Relaxed crystal structures

CuAlMo2O8 (P-1), relaxed in r2SCAN:
{"group": "P-1", "cell": {"a": 5.305, "b": 5.298, "c": 9.903, "alpha": 82.38, "beta": 93.51, "gamma": 120.1}, "sites": [["Al", "1a", 0, 0, 0], ["Cu", "1h", 0.5, 0.5, 0.5], ["Mo", "2i", 0.3316, 0.6274, 0.1711], ["O", "2i", 0.3346, 0.5795, 0.3512], ["O", "2i", 0.2455, 0.2962, 0.1095], ["O", "2i", 0.678, 0.906, 0.1091], ["O", "2i", 0.0668, 0.7268, 0.1167]]}

CuAlMo2O8 (P-1), relaxed in r2SCAN:
{"group": "P-1", "cell": {"a": 5.477, "b": 5.224, "c": 7.342, "alpha": 98.91, "beta": 81.38, "gamma": 119.3}, "sites": [["Al", "1a", 0, 0, 0], ["Cu", "1h", 0.5, 0.5, 0.5], ["Mo", "2i", 0.3169, 0.7435, 0.2178], ["O", "2i", 0.3129, 0.6774, 0.4477], ["O", "2i", 0.1873, 0.4051, 0.0802], ["O", "2i", 0.6682, 0.9719, 0.1327], ["O", "2i", 0.1051, 0.9116, 0.2102]]}

Tl8HfMo6O24 (C2/m), relaxed in r2SCAN:
{"group": "C2/m", "cell": {"a": 10.632, "b": 18.803, "c": 7.957, "beta": 119.21}, "sites": [["Hf", "2a", 0, 0, 0], ["Tl", "4g", 0, 0.3352, 0], ["Tl", "4i", 0.2129, 0, 0.5699], ["Tl", "8j", 0.6894, 0.1731, 0.5846], ["Mo", "4i", 0.3929, 0, 0.1806], ["Mo", "8j", 0.9013, 0.1577, 0.1936], ["O", "4i", 0.2222, 0, 0.1856], ["O", "8j", 0.9914, 0.0762, 0.1829], ["O", "4i", 0.3481, 0, 0.9385], ["O", "8j", 0.7634, 0.1742, 0.9612], ["O", "8j", 0.4979, 0.075, 0.2964], ["O", "8j", 0.8233, 0.1467, 0.3425], ["O", "8j", 0.0245, 0.229, 0.2709]]}

La2MoO6 (I41/acd), relaxed in r2SCAN:
{"group": "I4_1/acd", "origin": 2, "cell": {"a": 5.8, "c": 32.115}, "sites": [["La", "16d", 0, 0.25, 0.2115], ["Mo", "8a", 0, 0.25, 0.375], ["O", "16e", 0.256, 0, 0.25], ["O", "32g", 0.1684, 0.4167, 0.4102]]}

TlGa3Mo3O11 (P63mc), relaxed in r2SCAN:
{"group": "P6_3mc", "cell": {"a": 5.694, "c": 14.357}, "sites": [["Tl", "2b", "1/3", "2/3", 0.2532], ["Ga", "2a", 0, 0, 0.1604], ["Ga", "2a", 0, 0, 0.3481], ["Ga", "2b", "1/3", "2/3", 0.7586], ["Mo", "6c", 0.4827, 0.5173, -0.0011], ["O", "6c", 0.1669, 0.8331, 0.0838], ["O", "6c", 0.1668, 0.8332, 0.4255], ["O", "6c", 0.1493, 0.8507, 0.752], ["O", "2b", "1/3", "2/3", 0.5715], ["O", "2b", "1/3", "2/3", 0.899]]}

HgMoO4 (C2/c), relaxed in r2SCAN:
{"group": "C2/c", "cell": {"a": 11.279, "b": 6.136, "c": 5.139, "beta": 111.57}, "sites": [["Hg", "4c", 0.25, 0.25, 0], ["Mo", "4e", 0, 0.1911, 0.25], ["O", "8f", 0.0984, 0.0898, 0.0346], ["O", "8f", 0.113, 0.3633, 0.4706]]}

TlAl3Mo3O11 (P63mc), relaxed in r2SCAN:
{"group": "P6_3mc", "cell": {"a": 5.607, "c": 13.995}, "sites": [["Tl", "2b", "1/3", "2/3", 0.2533], ["Al", "2a", 0, 0, 0.1641], ["Al", "2a", 0, 0, 0.3454], ["Al", "2b", "1/3", "2/3", 0.761], ["Mo", "6c", 0.4834, 0.5166, -0.0003], ["O", "6c", 0.1631, 0.8369, 0.087], ["O", "6c", 0.1634, 0.8366, 0.4231], ["O", "6c", 0.1507, 0.8493, 0.7525], ["O", "2b", "1/3", "2/3", 0.5766], ["O", "2b", "1/3", "2/3", 0.8964]]}

LuCuMo2O8 (I-4), relaxed in r2SCAN:
{"group": "I-4", "cell": {"a": 5.067, "c": 10.896}, "sites": [["Lu", "2a", 0, 0, 0], ["Cu", "2c", 0, 0.5, 0.25], ["Mo", "2b", 0, 0, 0.5], ["Mo", "2d", 0, 0.5, 0.75], ["O", "8g", 0.1628, 0.2517, 0.8389], ["O", "8g", 0.1669, 0.7489, 0.4145]]}

LaCuMo2O8 (C2), relaxed in r2SCAN:
{"group": "I2", "cell": {"a": 5.384, "b": 11.438, "c": 5.257, "beta": 90.91}, "sites": [["Cu", "2a", 0, 0.53, 0], ["La", "2b", 0.5, 0.7375, 0], ["Mo", "2a", 0, -0.0169, 0], ["Mo", "2b", 0.5, 0.2314, 0], ["O", "4c", 0.1528, 0.0695, 0.2386], ["O", "4c", 0.7702, 0.8972, 0.1495], ["O", "4c", 0.352, 0.1455, 0.7536], ["O", "4c", 0.7349, 0.3142, 0.8527]]}

KLa2CuMo4O16 (P1), relaxed in r2SCAN:
{"group": "P1", "cell": {"a": 7.64, "b": 6.986, "c": 7.67, "alpha": 90.44, "beta": 90.79, "gamma": 57.16}, "sites": [["Cu", "1a", 0.4787, 0.1232, -0.0115], ["K", "1a", -0.004, -0.0011, 0.5008], ["La", "1a", 0.4998, 0.5093, 0.7511], ["La", "1a", -0.0068, 0.5017, 0.2493], ["Mo", "1a", -0.0005, -0.0068, 0.0001], ["Mo", "1a", 0.4958, 0.0059, 0.4999], ["Mo", "1a", 0.0027, 0.4923, 0.7562], ["Mo", "1a", 0.4975, 0.4996, 0.249], ["O", "1a", 0.0919, 0.1713, 0.0502], ["O", "1a", 0.5872, 0.1855, 0.5518], ["O", "1a", 0.725, 0.1582, 0.9488], ["O", "1a", 0.2256, 0.1774, 0.4483], ["O", "1a", 0.0441, 0.8178, 0.1831], ["O", "1a", 0.5331, 0.8353, 0.6842], ["O", "1a", 0.1374, 0.8205, 0.8183], ["O", "1a", 0.6373, 0.8345, 0.3189], ["O", "1a", 0.8811, 0.3397, 0.7169], ["O", "1a", 0.3898, 0.3304, 0.1999], ["O", "1a", 0.2778, 0.326, 0.805], ["O", "1a", 0.7697, 0.3427, 0.2883], ["O", "1a", 0.9684, 0.6453, 0.5625], ["O", "1a", 0.461, 0.6586, 0.0594], ["O", "1a", 0.8791, 0.6605, 0.9424], ["O", "1a", 0.3811, 0.6572, 0.442]]}

CaHgMo2O8 (I-4), relaxed in r2SCAN:
{"group": "I-4", "cell": {"a": 5.236, "c": 11.367}, "sites": [["Ca", "2a", 0, 0, 0], ["Hg", "2c", 0, 0.5, 0.25], ["Mo", "2b", 0, 0, 0.5], ["Mo", "2d", 0, 0.5, 0.75], ["O", "8g", 0.15, 0.2595, 0.8362], ["O", "8g", 0.1531, 0.7588, 0.4154]]}

PbMgAl2Mo3O11 (P63mc), relaxed in r2SCAN:
{"group": "P6_3mc", "cell": {"a": 5.627, "c": 14.46}, "sites": [["Pb", "2b", "1/3", "2/3", 0.237], ["Mg", "2a", 0, 0, 0.1632], ["Al", "2a", 0, 0, 0.3469], ["Al", "2b", "1/3", "2/3", 0.7769], ["Mo", "6c", 0.4831, 0.5169, -0.0003], ["O", "6c", 0.1728, 0.8272, 0.0875], ["O", "6c", 0.1628, 0.8372, 0.4253], ["O", "6c", 0.1552, 0.8448, 0.762], ["O", "2b", "1/3", "2/3", 0.5711], ["O", "2b", "1/3", "2/3", 0.9016]]}
